Relaxed crystal structures

Lu2GaSi (Amm2), relaxed in r2SCAN:
{"group": "Amm2", "cell": {"a": 3.851, "b": 4.188, "c": 10.374}, "sites": [["Lu", "2a", 0, 0, 0.14], ["Lu", "2b", 0.5, 0, 0.8597], ["Ga", "2a", 0, 0, 0.4221], ["Si", "2b", 0.5, 0, 0.5784]]}

Sc2AlC (P63/mmc), relaxed in r2SCAN:
{"group": "P6_3/mmc", "cell": {"a": 3.289, "c": 15.052}, "sites": [["Sc", "4f", "1/3", "2/3", 0.0823], ["Al", "2d", "1/3", "2/3", 0.75], ["C", "2a", 0, 0, 0]]}

Y2AlSi (Amm2), relaxed in PBEsol:
{"group": "Amm2", "cell": {"a": 3.954, "b": 4.288, "c": 10.748}, "sites": [["Y", "2a", 0, 0, 0.14], ["Y", "2b", 0.5, 0, 0.8572], ["Al", "2a", 0, 0, 0.4273], ["Si", "2b", 0.5, 0, 0.575]]}

Yb2GaSi (Amm2), relaxed in PBEsol:
{"group": "Amm2", "cell": {"a": 3.967, "b": 4.248, "c": 10.626}, "sites": [["Yb", "2a", 0, 0, 0.139], ["Yb", "2b", 0.5, 0, 0.8566], ["Ga", "2a", 0, 0, 0.4272], ["Si", "2b", 0.5, 0, 0.5721]]}

Sc2TlC (P63/mmc), relaxed in r2SCAN:
{"group": "P6_3/mmc", "cell": {"a": 3.349, "c": 15.356}, "sites": [["Sc", "4f", "1/3", "2/3", 0.0796], ["Tl", "2b", 0, 0, 0.25], ["C", "2a", 0, 0, 0]]}

Sc2PbB (P63/mmc), relaxed in PBEsol:
{"group": "P6_3/mmc", "cell": {"a": 3.42, "c": 15.532}, "sites": [["Sc", "4f", "1/3", "2/3", 0.087], ["Pb", "2d", "1/3", "2/3", 0.75], ["B", "2a", 0, 0, 0]]}

Sc2TlC (P63/mmc), relaxed in r2SCAN:
{"group": "P6_3/mmc", "cell": {"a": 3.366, "c": 30.392}, "sites": [["Sc", "4f", "1/3", "2/3", 0.0849], ["Sc", "4e", 0, 0, 0.1651], ["Tl", "2a", 0, 0, 0], ["Tl", "2c", "1/3", "2/3", 0.25], ["C", "4f", "1/3", "2/3", 0.625]]}

Lu2TlC (R-3m), relaxed in r2SCAN:
{"group": "R-3m", "cell": {"a": 3.51, "c": 23.533}, "sites": [["Lu", "6c", 0, 0, 0.2782], ["Tl", "3b", 0, 0, 0.5], ["C", "3a", 0, 0, 0]]}
